Relaxed point defects in Si9N6O2 (P21)

Each is one defect in a periodic cell, named by the atoms that it adds and removes. Nearby atoms may have rearranged, and its site needn't be the most stable one. Unless it was free, the lattice is the bulk crystal's, which may come from another functional.

One N vacancy (N47O16Si72, net moment 1 μB), relaxed in r2SCAN:
135
Lattice="10.7525 0 0.0163 -16.1288 -9.7556 -0.0245 -10.6913 0 -17.3382" pbc="T T T"
Si -20.14 -9.712 -17.286
Si -17.441 -7.321 -17.345
Si -12.061 -7.32 -17.307
Si -12.051 -2.452 -17.32
Si -6.666 -2.441 -17.292
Si -15.675 -8.149 -16.059
Si -13.914 -6.545 -16.099
Si -19.181 -6.501 -16.004
Si -10.258 -3.22 -16.017
Si -4.882 -3.242 -16
Si -3.062 -1.661 -15.972
Si -8.428 -1.63 -15.966
Si -21.052 -8 -15.924
Si -13.058 -5.971 -14.001
Si -16.524 -8.394 -13.871
Si -18.285 -5.971 -13.854
Si -11.178 -3.557 -13.869
Si -5.792 -3.493 -13.831
Si -2.169 -1.114 -13.826
Si -7.531 -1.03 -13.807
Si -21.882 -8.155 -13.678
N -12.737 -4.293 -13.561
N -18.055 -9.166 -13.529
N -16.749 -6.703 -13.484
N -7.328 -4.266 -13.519
N -12.652 -9.07 -13.435
N -0.649 -1.867 -13.428
N -6.019 -1.803 -13.448
N -10.04 -4.4 -12.857
N -20.733 -9.159 -12.781
N -15.383 -9.177 -12.821
N -14.059 -6.701 -12.765
N -4.661 -4.276 -12.766
N -8.696 -1.858 -12.77
N -8.613 -6.735 -12.709
N -3.312 -1.845 -12.737
Si -19.204 -8.433 -12.454
Si -10.208 -6.108 -12.454
Si -8.536 -3.563 -12.492
Si -3.132 -3.536 -12.451
Si -13.889 -8.384 -12.449
Si -15.589 -5.954 -12.447
Si -4.829 -1.071 -12.434
Si 0.541 -1.098 -12.436
O -18.821 -8.712 -10.896
O -13.532 -8.667 -10.891
O -10.642 -6.274 -10.894
O -15.988 -6.25 -10.901
O -8.176 -3.829 -10.927
O -2.734 -3.823 -10.899
O -5.242 -1.366 -10.89
O 0.14 -1.35 -10.883
Si -19.282 -8.425 -9.359
Si -8.548 -3.546 -9.366
Si -13.924 -8.416 -9.335
Si -15.595 -5.979 -9.346
Si -10.223 -5.987 -9.345
Si -3.158 -3.544 -9.347
Si -4.838 -1.101 -9.341
Si 0.536 -1.1 -9.327
N -15.433 -9.176 -9.007
N -10.05 -9.173 -9.021
N -14.089 -6.737 -8.991
N -8.71 -6.741 -9.007
N -10.059 -4.303 -9.021
N -4.675 -4.295 -9.012
N -3.328 -1.862 -8.996
N 2.045 -1.865 -8.99
N -7.365 -4.298 -8.363
N -18.123 -9.176 -8.334
N -12.742 -9.178 -8.344
N -11.402 -6.736 -8.341
N -6.027 -6.734 -8.337
N -1.991 -4.298 -8.33
N -6.021 -1.854 -8.346
N -0.647 -1.858 -8.334
Si -16.611 -8.416 -8.012
Si -11.229 -8.418 -8.017
Si -12.91 -5.977 -7.996
Si -7.538 -5.976 -8.003
Si -5.857 -3.535 -8.017
Si -0.478 -3.54 -8.003
Si -2.157 -1.104 -7.983
Si 3.22 -1.106 -7.982
O -16.186 -8.666 -6.466
O -10.807 -8.666 -6.467
O -5.448 -3.775 -6.463
O -0.055 -3.786 -6.454
O -13.317 -6.235 -6.44
O -7.948 -6.222 -6.444
O -2.567 -1.362 -6.426
O 2.824 -1.366 -6.421
Si -16.587 -8.366 -4.923
Si -11.209 -8.369 -4.922
Si -7.542 -5.929 -4.895
Si -2.161 -5.931 -4.878
Si -5.834 -3.486 -4.912
Si -0.454 -3.489 -4.909
Si -2.165 -1.053 -4.88
Si 3.213 -1.052 -4.872
N -12.735 -9.116 -4.615
N -7.355 -9.119 -4.589
N -11.39 -6.689 -4.582
N -6.016 -6.685 -4.588
N -7.356 -4.239 -4.6
N -1.976 -4.24 -4.597
N -0.639 -1.809 -4.574
N 4.735 -1.809 -4.537
N -15.402 -9.099 -3.901
N -10.028 -9.104 -3.899
N -4.644 -4.225 -3.902
N 0.729 -4.225 -3.887
N -8.706 -6.666 -3.826
N -3.332 -6.663 -3.813
N -3.331 -1.786 -3.813
N 2.039 -1.782 -3.812
Si -13.867 -8.373 -3.517
Si -8.499 -8.376 -3.502
Si -10.258 -5.914 -3.513
Si -4.887 -5.912 -3.516
Si -3.113 -3.496 -3.506
Si 2.258 -3.49 -3.497
Si 0.486 -1.034 -3.499
Si 5.872 -1.034 -3.472
Si -13.01 -8.978 -1.371
Si -5.853 -5.667 -1.373
Si -2.263 -4.101 -1.363
Si 3.104 -4.073 -1.351
Si -7.682 -8.982 -1.34
Si -0.439 -5.68 -1.333
Si -0.464 -0.799 -1.342
Si 4.951 -0.779 -1.292
Si -4.08 -4.865 -0.096
Si 1.336 -0.03 -0.052
Si 1.339 -4.866 -0.036
